Relaxed structures from a DFT study of the etch step (*O)2(*S)SiF + CH3F(g) → (*O)2SiF2 + *S(CH3) (CH3F breaking the Si-S back bond; S in place of one of the site's O neighbours) on α-cristobalite SiO2(101) with 4.9 single silanols per nm²

They can include metastable forms, forms that only their symmetry keeps from distorting, and reference structures, such as a clean host or a free molecule. Many lattices were held, and may come from another functional. Learned potentials proposed many of the starting structures, and made any amorphous part.

A slab (1 C, 2 F, 18 H, 62 O, 1 S and 32 Si atoms), relaxed in r2SCAN+rVV10 with the first 40 atoms held:
116
Lattice="12.8567 0 0 -2.0524 12.6918 0 0 0 25" pbc="T T F"
H 7.08 2.814 6
H 3.353 5.987 6
H -0.375 9.16 6
H 8.755 12.333 6
H 1.73 0.184 6.474
H 10.859 3.357 6.474
H 7.132 6.53 6.474
H 3.405 9.703 6.474
O 5.86 1.102 7.332
O 2.133 4.275 7.332
O 11.262 7.448 7.332
O 7.535 10.621 7.332
Si 6.589 2.542 7.355
Si 2.862 5.715 7.355
Si -0.866 8.888 7.355
Si 8.264 12.061 7.355
Si 2.254 0.295 7.843
O 9.267 0.518 7.774
Si 11.383 3.467 7.843
O 5.539 3.691 7.774
Si 7.656 6.64 7.843
O 1.812 6.864 7.774
Si 3.929 9.813 7.843
O 10.941 10.037 7.774
O 0 2.816 7.898
O 9.129 5.989 7.898
O 5.402 9.162 7.898
O 1.675 12.335 7.898
Si 5.232 0.017 8.345
O 2.383 1.84 8.29
Si 1.505 3.19 8.345
O 11.512 5.013 8.29
Si 10.634 6.363 8.345
O 7.785 8.186 8.29
Si 6.907 9.536 8.345
O 4.058 11.358 8.29
O 7.806 2.577 8.414
O 4.078 5.75 8.414
O 0.351 8.923 8.414
O 9.481 12.096 8.414
Si 10.778 11.24 8.85
Si 9.098 1.716 8.857
O 10.406 2.667 8.867
Si 5.379 4.893 8.856
O 6.679 5.852 8.863
Si 1.647 8.065 8.854
O 2.953 9.019 8.867
O -0.773 12.191 8.867
O 1.569 3.79 9.843
O 10.711 7.032 9.811
O 5.269 0.592 9.855
O 6.954 10.107 9.856
O 10.544 10.688 10.348
O 8.865 1.156 10.368
O 5.203 4.329 10.359
O 1.413 7.508 10.352
O 9.253 5.417 11.219
O 0.209 2.101 11.3
Si 1.468 3.121 11.31
Si 10.569 6.362 11.266
Si 6.837 9.44 11.32
O 1.806 11.604 11.32
Si 3.074 12.612 11.316
O 5.539 8.477 11.364
O 11.872 5.476 11.61
O 2.813 2.316 11.675
O 8.163 8.607 11.703
O 4.402 11.743 11.664
Si 9.503 1.421 11.836
O 10.936 0.69 11.903
Si 5.748 4.494 11.878
O 3.436 6.999 11.95
Si 1.954 7.627 11.873
Si 11.093 10.839 11.861
O 7.251 3.906 12.005
O -0.305 10.154 11.956
O 9.709 2.997 12.138
Si 8.779 4.313 12.305
O 5.818 6.036 12.348
O -1.632 12.37 12.349
O 4.974 1.076 12.417
Si 12.444 1.062 12.376
O 1.246 4.287 12.398
Si 4.937 7.386 12.414
O 10.423 7.504 12.391
O 2.056 9.166 12.372
Si 1.203 10.54 12.377
O 6.685 10.655 12.389
Si 3.959 2.272 12.827
Si 0.149 5.413 12.767
O 0.93 6.832 12.846
Si 9.337 8.626 12.822
O 10.064 10.072 12.847
Si 5.501 11.65 12.834
O 4.763 3.672 12.853
S 8.269 0.815 13.464
O 9.084 4.868 13.808
O 1.29 11.272 13.831
O 12.507 1.652 13.88
O 5.019 7.943 13.929
H -0.378 2.605 14.034
H 8.667 5.69 14.097
H 4.785 8.859 14.111
F 4.802 10.983 14.108
O -0.532 4.953 14.168
O 3.348 2.028 14.299
H 11.376 5.104 14.276
O 8.746 8.237 14.271
H 8.53 11.455 14.353
H 3.033 1.136 14.479
H 1.151 10.732 14.614
H 8.848 8.881 14.99
C 8.565 11.536 15.439
H 9.17 12.391 15.74
F 9.178 10.368 15.946
H 7.561 11.595 15.861

A slab (1 C, 2 F, 18 H, 62 O, 1 S and 32 Si atoms), relaxed in r2SCAN+rVV10 with the first 40 atoms held:
116
Lattice="12.8567 0 0 -2.0524 12.6918 0 0 0 25" pbc="T T F"
H 7.08 2.814 6
H 3.353 5.987 6
H -0.375 9.16 6
H 8.755 12.333 6
H 1.73 0.184 6.474
H 10.859 3.357 6.474
H 7.132 6.53 6.474
H 3.405 9.703 6.474
O 5.86 1.102 7.332
O 2.133 4.275 7.332
O 11.262 7.448 7.332
O 7.535 10.621 7.332
Si 6.589 2.542 7.355
Si 2.862 5.715 7.355
Si -0.866 8.888 7.355
Si 8.264 12.061 7.355
Si 2.254 0.295 7.843
O 9.267 0.518 7.774
Si 11.383 3.467 7.843
O 5.539 3.691 7.774
Si 7.656 6.64 7.843
O 1.812 6.864 7.774
Si 3.929 9.813 7.843
O 10.941 10.037 7.774
O 0 2.816 7.898
O 9.129 5.989 7.898
O 5.402 9.162 7.898
O 1.675 12.335 7.898
Si 5.232 0.017 8.345
O 2.383 1.84 8.29
Si 1.505 3.19 8.345
O 11.512 5.013 8.29
Si 10.634 6.363 8.345
O 7.785 8.186 8.29
Si 6.907 9.536 8.345
O 4.058 11.358 8.29
O 7.806 2.577 8.414
O 4.078 5.75 8.414
O 0.351 8.923 8.414
O 9.481 12.096 8.414
Si 9.098 1.716 8.854
O 10.405 2.669 8.867
Si 5.378 4.892 8.851
O 6.679 5.85 8.864
Si 1.649 8.063 8.855
O 2.953 9.02 8.866
Si 10.78 11.24 8.852
O -0.774 12.194 8.866
O 1.566 3.792 9.842
O 10.704 7.028 9.818
O 5.262 0.606 9.85
O 6.928 10.126 9.853
O 5.192 4.304 10.343
O 1.443 7.482 10.348
O 8.866 1.146 10.36
O 10.567 10.689 10.356
O 9.248 5.401 11.215
O 0.201 2.107 11.3
Si 1.461 3.125 11.309
Si 10.552 6.362 11.275
O 5.547 8.419 11.319
Si 6.801 9.437 11.305
O 1.792 11.583 11.269
Si 3.05 12.603 11.297
O 11.859 5.49 11.635
O 4.383 11.74 11.641
O 2.802 2.316 11.681
O 8.151 8.629 11.66
Si 9.507 1.403 11.826
O 10.941 0.67 11.892
Si 5.765 4.452 11.85
Si 1.974 7.618 11.874
Si -1.754 10.844 11.875
O 7.262 3.848 11.955
O 3.447 6.97 12.003
O -0.296 10.172 12.005
O 9.729 2.979 12.127
Si 8.779 4.279 12.284
O 5.864 5.999 12.301
O 2.092 9.165 12.32
O 4.939 1.043 12.423
Si 12.44 1.063 12.373
O 1.241 4.296 12.393
Si 4.965 7.342 12.393
O 10.372 7.495 12.41
Si 1.23 10.529 12.373
O 6.607 10.602 12.424
O -1.628 12.376 12.36
Si 3.95 2.262 12.828
O 4.784 3.645 12.842
Si 0.153 5.425 12.775
O 0.932 6.844 12.844
Si 9.3 8.645 12.799
O 10.058 10.072 12.844
Si 5.45 11.646 12.841
S 8.27 0.804 13.444
O 9.04 4.827 13.799
O 12.494 1.657 13.878
O 4.998 7.948 13.893
O 1.325 11.199 13.852
H -0.405 2.61 14.03
H 8.618 5.651 14.068
F 4.698 11.098 14.129
O -0.508 4.957 14.183
O 8.608 8.308 14.226
O 3.343 2.055 14.307
H 11.411 5.139 14.321
H 5.853 8.111 14.305
H 2.081 10.951 14.394
H 8.404 11.383 14.376
H 2.931 1.205 14.493
H 8.808 8.914 14.962
C 8.626 11.551 15.429
H 9.419 12.292 15.539
F 9.085 10.332 15.981
H 7.731 11.846 15.976

A slab (1 C, 2 F, 18 H, 62 O, 1 S and 32 Si atoms), relaxed in r2SCAN+rVV10 with the first 40 atoms held:
116
Lattice="12.8567 0 0 -2.0524 12.6918 0 0 0 25" pbc="T T F"
H 7.08 2.814 6
H 3.353 5.987 6
H -0.375 9.16 6
H 8.755 12.333 6
H 1.73 0.184 6.474
H 10.859 3.357 6.474
H 7.132 6.53 6.474
H 3.405 9.703 6.474
O 5.86 1.102 7.332
O 2.133 4.275 7.332
O 11.262 7.448 7.332
O 7.535 10.621 7.332
Si 6.589 2.542 7.355
Si 2.862 5.715 7.355
Si -0.866 8.888 7.355
Si 8.264 12.061 7.355
Si 2.254 0.295 7.843
O 9.267 0.518 7.774
Si 11.383 3.467 7.843
O 5.539 3.691 7.774
Si 7.656 6.64 7.843
O 1.812 6.864 7.774
Si 3.929 9.813 7.843
O 10.941 10.037 7.774
O 0 2.816 7.898
O 9.129 5.989 7.898
O 5.402 9.162 7.898
O 1.675 12.335 7.898
Si 5.232 0.017 8.345
O 2.383 1.84 8.29
Si 1.505 3.19 8.345
O 11.512 5.013 8.29
Si 10.634 6.363 8.345
O 7.785 8.186 8.29
Si 6.907 9.536 8.345
O 4.058 11.358 8.29
O 7.806 2.577 8.414
O 4.078 5.75 8.414
O 0.351 8.923 8.414
O 9.481 12.096 8.414
Si 5.376 4.892 8.849
Si 9.105 1.719 8.851
O 10.413 2.665 8.854
O 6.677 5.849 8.861
Si 1.647 8.054 8.856
O 2.949 9.02 8.87
Si 10.77 11.24 8.854
O -0.77 12.18 8.867
O 1.605 3.911 9.779
O 10.74 7.051 9.795
O 6.904 10.15 9.85
O 5.24 0.562 9.879
O 5.192 4.281 10.334
O 1.452 7.396 10.32
O 8.939 1.177 10.373
O 10.45 10.743 10.357
O 0.352 2.131 11.152
Si 0.985 3.615 11.224
O 9.004 5.654 11.151
Si 10.027 6.896 11.219
Si 4.534 0.319 11.313
O 5.444 8.557 11.346
Si 6.296 9.933 11.328
O 1.633 11.632 11.281
O 9.181 8.218 11.54
O 3.6 1.598 11.633
O -0.158 4.697 11.565
O 5.405 11.224 11.739
Si 9.598 1.666 11.775
O 9.791 3.279 11.759
Si 5.734 4.507 11.845
Si 1.89 7.593 11.869
O -0.46 10.146 11.937
Si 10.997 10.917 11.869
O 11.025 0.954 12.009
O 7.233 3.926 12.026
O 3.392 7.067 12.121
Si 8.751 4.446 12.197
O 5.798 6.079 12.192
O 1.835 9.146 12.229
Si 12.587 1.191 12.312
O 2.156 3.709 12.337
Si 1.049 10.536 12.339
O -1.583 12.458 12.271
O 11.15 6.704 12.367
Si 4.934 7.433 12.412
O 5.618 0.222 12.536
O 7.436 9.916 12.468
Si 3.416 2.772 12.736
Si -0.411 5.804 12.719
O 4.746 3.684 12.834
O 0.888 6.753 12.827
Si 8.812 9.155 12.799
O 9.963 10.283 12.94
Si 4.528 11.699 12.996
F 3.574 10.46 13.305
S 8.385 1.242 13.437
O 9.025 4.964 13.717
O -0.066 1.931 13.757
O 1.041 11.181 13.838
O 5.113 7.958 13.931
H 9.944 4.905 14.025
H 0.841 1.904 14.106
O -0.805 5.048 14.11
O 2.973 2.11 14.162
H -0.462 4.15 14.22
H 8.915 7.409 14.222
O 8.558 8.303 14.155
H 7.929 12.259 14.183
H 6.012 8.048 14.269
H 3.384 1.272 14.402
H 1.719 10.829 14.422
F 5.136 11.768 14.458
C 9.619 0.518 14.57
H 10.447 1.208 14.724
H 9.094 0.357 15.508

A slab (1 C, 2 F, 18 H, 62 O, 1 S and 32 Si atoms), relaxed in r2SCAN+rVV10 with the first 40 atoms held:
116
Lattice="12.8567 0 0 -2.0524 12.6918 0 0 0 25" pbc="T T F"
H 7.08 2.814 6
H 3.353 5.987 6
H -0.375 9.16 6
H 8.755 12.333 6
H 1.73 0.184 6.474
H 10.859 3.357 6.474
H 7.132 6.53 6.474
H 3.405 9.703 6.474
O 5.86 1.102 7.332
O 2.133 4.275 7.332
O 11.262 7.448 7.332
O 7.535 10.621 7.332
Si 6.589 2.542 7.355
Si 2.862 5.715 7.355
Si -0.866 8.888 7.355
Si 8.264 12.061 7.355
Si 2.254 0.295 7.843
O 9.267 0.518 7.774
Si 11.383 3.467 7.843
O 5.539 3.691 7.774
Si 7.656 6.64 7.843
O 1.812 6.864 7.774
Si 3.929 9.813 7.843
O 10.941 10.037 7.774
O 0 2.816 7.898
O 9.129 5.989 7.898
O 5.402 9.162 7.898
O 1.675 12.335 7.898
Si 5.232 0.017 8.345
O 2.383 1.84 8.29
Si 1.505 3.19 8.345
O 11.512 5.013 8.29
Si 10.634 6.363 8.345
O 7.785 8.186 8.29
Si 6.907 9.536 8.345
O 4.058 11.358 8.29
O 7.806 2.577 8.414
O 4.078 5.75 8.414
O 0.351 8.923 8.414
O 9.481 12.096 8.414
O 10.414 2.658 8.848
Si 9.103 1.716 8.86
Si 5.37 4.889 8.851
O 6.68 5.837 8.863
Si 1.651 8.06 8.853
O 2.953 9.021 8.869
Si 10.77 11.242 8.851
O -0.769 12.18 8.866
O 1.611 3.921 9.775
O 10.741 7.024 9.811
O 6.889 10.156 9.841
O 5.276 0.554 9.879
O 5.125 4.287 10.332
O 1.469 7.447 10.336
O 8.95 1.185 10.394
O 10.45 10.747 10.354
O 0.377 2.153 11.162
Si 1.039 3.625 11.241
O 8.963 5.758 11.249
O 5.704 8.248 11.215
O 1.64 11.568 11.19
Si 4.574 0.23 11.295
Si 10.079 6.921 11.269
Si 6.286 9.755 11.279
O 9.828 3.352 11.639
O -0.069 4.719 11.634
O 9.295 8.287 11.577
O 3.611 1.469 11.655
O 5.088 10.768 11.694
Si 9.63 1.742 11.771
O 7.252 3.82 11.819
Si 5.734 4.376 11.829
Si 1.948 7.648 11.872
O -0.476 10.116 11.932
Si 10.997 10.935 11.861
O 11.04 0.994 12.016
Si 8.721 4.439 12.132
O 3.456 7.112 12.075
O -1.552 12.476 12.234
Si 12.608 1.208 12.311
O 2.255 3.663 12.311
O 1.917 9.207 12.263
Si 1.029 10.543 12.3
O 5.768 5.895 12.355
O 11.205 6.677 12.399
Si 5.023 7.324 12.377
O 7.417 9.934 12.415
O 5.667 0.039 12.506
Si 3.443 2.654 12.741
O 4.83 3.477 12.831
Si -0.319 5.833 12.786
O 0.944 6.84 12.838
Si 8.814 9.225 12.794
O 9.939 10.377 12.952
Si 4.471 11.454 12.998
S 8.472 1.507 13.526
O 8.884 4.89 13.686
O -0.05 1.922 13.767
O 5.213 8.04 13.818
F 3.502 10.489 13.797
O 0.998 11.292 13.754
H 0.863 1.939 14.105
F 5.543 11.671 14.125
O 2.961 1.99 14.155
H -0.523 4.169 14.241
O -0.508 5.133 14.229
H 6.111 8.093 14.17
O 8.512 8.391 14.154
H 7.958 12.453 14.235
H 3.183 1.057 14.27
H 8.767 4.17 14.316
H 9.063 7.631 14.37
H 1.671 10.976 14.365
C 9.688 0.718 14.64
H 10.543 1.37 14.806
H 9.157 0.55 15.576

A slab (1 C, 2 F, 18 H, 62 O, 1 S and 32 Si atoms), relaxed in r2SCAN+rVV10 with the first 40 atoms held:
116
Lattice="12.8567 0 0 -2.0524 12.6918 0 0 0 25" pbc="T T F"
H 7.08 2.814 6
H 3.353 5.987 6
H -0.375 9.16 6
H 8.755 12.333 6
H 1.73 0.184 6.474
H 10.859 3.357 6.474
H 7.132 6.53 6.474
H 3.405 9.703 6.474
O 5.86 1.102 7.332
O 2.133 4.275 7.332
O 11.262 7.448 7.332
O 7.535 10.621 7.332
Si 6.589 2.542 7.355
Si 2.862 5.715 7.355
Si -0.866 8.888 7.355
Si 8.264 12.061 7.355
Si 2.254 0.295 7.843
O 9.267 0.518 7.774
Si 11.383 3.467 7.843
O 5.539 3.691 7.774
Si 7.656 6.64 7.843
O 1.812 6.864 7.774
Si 3.929 9.813 7.843
O 10.941 10.037 7.774
O 0 2.816 7.898
O 9.129 5.989 7.898
O 5.402 9.162 7.898
O 1.675 12.335 7.898
Si 5.232 0.017 8.345
O 2.383 1.84 8.29
Si 1.505 3.19 8.345
O 11.512 5.013 8.29
Si 10.634 6.363 8.345
O 7.785 8.186 8.29
Si 6.907 9.536 8.345
O 4.058 11.358 8.29
O 7.806 2.577 8.414
O 4.078 5.75 8.414
O 0.351 8.923 8.414
O 9.481 12.096 8.414
Si 5.37 4.891 8.846
Si 1.644 8.056 8.848
Si 10.773 11.241 8.85
Si 9.105 1.718 8.855
O 10.414 2.662 8.852
O 6.678 5.841 8.864
O 2.949 9.019 8.87
O -0.769 12.181 8.865
O 1.622 3.926 9.771
O 10.747 7.017 9.812
O 5.259 0.547 9.884
O 6.923 10.122 9.864
O 5.128 4.286 10.323
O 1.41 7.413 10.309
O 8.952 1.184 10.384
O 10.474 10.74 10.353
O 0.391 2.145 11.134
Si 1.031 3.626 11.228
O 8.972 5.739 11.237
O 1.611 11.607 11.235
Si 4.547 0.271 11.307
Si 10.09 6.903 11.272
O 5.464 8.521 11.362
Si 6.35 9.875 11.353
O -0.1 4.697 11.607
O 9.326 8.274 11.591
O 3.633 1.549 11.655
O 9.8 3.328 11.698
Si 9.634 1.712 11.764
Si 5.729 4.464 11.814
Si 1.901 7.597 11.837
O 5.472 11.178 11.782
O 7.228 3.856 11.854
Si 11.016 10.938 11.86
O 11.058 0.985 11.985
O 3.399 7.03 11.997
O -0.469 10.103 11.973
Si 8.708 4.444 12.15
O 5.801 6.023 12.221
O 1.885 9.158 12.215
O -1.521 12.481 12.213
Si 12.626 1.203 12.285
O 2.218 3.687 12.325
Si 1.05 10.522 12.304
O 11.2 6.638 12.405
Si 4.928 7.374 12.389
O 5.611 0.083 12.536
O 7.471 9.811 12.504
Si 3.451 2.733 12.746
O 4.798 3.619 12.84
Si -0.338 5.787 12.786
O 0.921 6.801 12.837
Si 8.91 9.178 12.859
O 9.956 10.41 12.955
Si 4.542 11.598 13.015
F 3.74 10.278 13.408
S 8.474 1.368 13.492
O -0.041 1.917 13.744
O 8.865 4.931 13.695
O 1.148 11.266 13.756
O 5.12 7.815 13.934
H 0.868 1.926 14.089
H 7.909 12.246 14.135
O 3.001 2.075 14.171
H -0.485 4.093 14.211
O -0.515 5.057 14.215
H 4.676 8.623 14.209
H 8.652 7.474 14.306
O 8.922 8.398 14.266
H 3.387 1.218 14.386
H 8.79 4.242 14.363
F 5.178 11.836 14.44
H 0.953 10.732 14.531
C 9.687 0.517 14.563
H 10.571 1.133 14.712
H 9.176 0.36 15.511

A slab (1 C, 2 F, 18 H, 62 O, 1 S and 32 Si atoms), relaxed in r2SCAN+rVV10 with the first 40 atoms held:
116
Lattice="12.8567 0 0 -2.0524 12.6918 0 0 0 25" pbc="T T F"
H 7.08 2.814 6
H 3.353 5.987 6
H -0.375 9.16 6
H 8.755 12.333 6
H 1.73 0.184 6.474
H 10.859 3.357 6.474
H 7.132 6.53 6.474
H 3.405 9.703 6.474
O 5.86 1.102 7.332
O 2.133 4.275 7.332
O 11.262 7.448 7.332
O 7.535 10.621 7.332
Si 6.589 2.542 7.355
Si 2.862 5.715 7.355
Si -0.866 8.888 7.355
Si 8.264 12.061 7.355
Si 2.254 0.294 7.843
O 9.266 0.518 7.774
Si 11.383 3.467 7.843
O 5.539 3.691 7.774
Si 7.656 6.64 7.843
O 1.812 6.864 7.774
Si 3.929 9.813 7.843
O 10.942 10.037 7.774
O 0 2.816 7.898
O 9.129 5.989 7.898
O 5.402 9.162 7.898
O 1.675 12.335 7.898
Si 5.232 0.017 8.345
O 2.383 1.84 8.29
Si 1.505 3.19 8.345
O 11.512 5.013 8.29
Si 10.634 6.363 8.345
O 7.785 8.186 8.29
Si 6.907 9.536 8.345
O 4.058 11.358 8.29
O 7.806 2.577 8.414
O 4.078 5.75 8.414
O 0.351 8.923 8.414
O 9.48 12.096 8.414
Si 5.376 4.892 8.849
Si 9.105 1.719 8.85
O 10.413 2.665 8.855
O 6.677 5.849 8.862
Si 1.647 8.054 8.855
O 2.949 9.02 8.871
Si 10.77 11.24 8.853
O -0.77 12.181 8.868
O 1.604 3.912 9.78
O 10.736 7.051 9.797
O 6.904 10.157 9.847
O 5.242 0.563 9.88
O 5.195 4.283 10.335
O 1.456 7.39 10.318
O 8.942 1.172 10.371
O 10.452 10.74 10.355
O 0.343 2.143 11.159
Si 0.985 3.624 11.227
O 9.009 5.658 11.168
Si 10.029 6.902 11.226
Si 4.539 0.328 11.317
O 5.452 8.557 11.34
Si 6.295 9.939 11.325
O 1.632 11.645 11.29
O 9.185 8.225 11.549
O 3.609 1.61 11.636
O -0.15 4.714 11.569
O 9.796 3.275 11.75
O 5.392 11.219 11.738
Si 9.602 1.663 11.771
Si 5.741 4.511 11.844
Si 1.901 7.6 11.862
O -0.455 10.144 11.934
Si 11.004 10.919 11.864
O 11.026 0.949 12.018
O 7.238 3.926 12.025
O 3.401 7.069 12.12
Si 8.758 4.44 12.202
O 5.808 6.083 12.189
O 1.856 9.158 12.202
Si 12.59 1.191 12.314
O 2.157 3.714 12.338
Si 1.052 10.536 12.336
O -1.573 12.462 12.255
O 11.155 6.716 12.373
Si 4.944 7.436 12.408
O 5.622 0.229 12.542
O 7.438 9.933 12.461
Si 3.421 2.784 12.739
Si -0.401 5.821 12.723
O 4.75 3.695 12.837
O 0.896 6.773 12.829
Si 8.813 9.173 12.798
O 9.969 10.294 12.939
Si 4.533 11.706 13.003
F 3.568 10.478 13.326
S 8.375 1.24 13.425
O 9.034 4.93 13.728
O -0.06 1.917 13.766
O 1.03 11.151 13.847
O 5.125 7.965 13.926
H 9.958 4.891 14.025
H 0.848 1.888 14.111
O -0.791 5.069 14.117
O 2.979 2.129 14.168
H -0.43 4.181 14.243
O 8.537 8.337 14.16
H 7.944 12.31 14.236
H 8.972 7.487 14.288
H 6.025 8.05 14.261
H 3.424 1.321 14.441
H 1.753 10.846 14.402
F 5.154 11.763 14.461
C 9.607 0.571 14.593
H 10.417 1.283 14.739
H 9.071 0.421 15.528
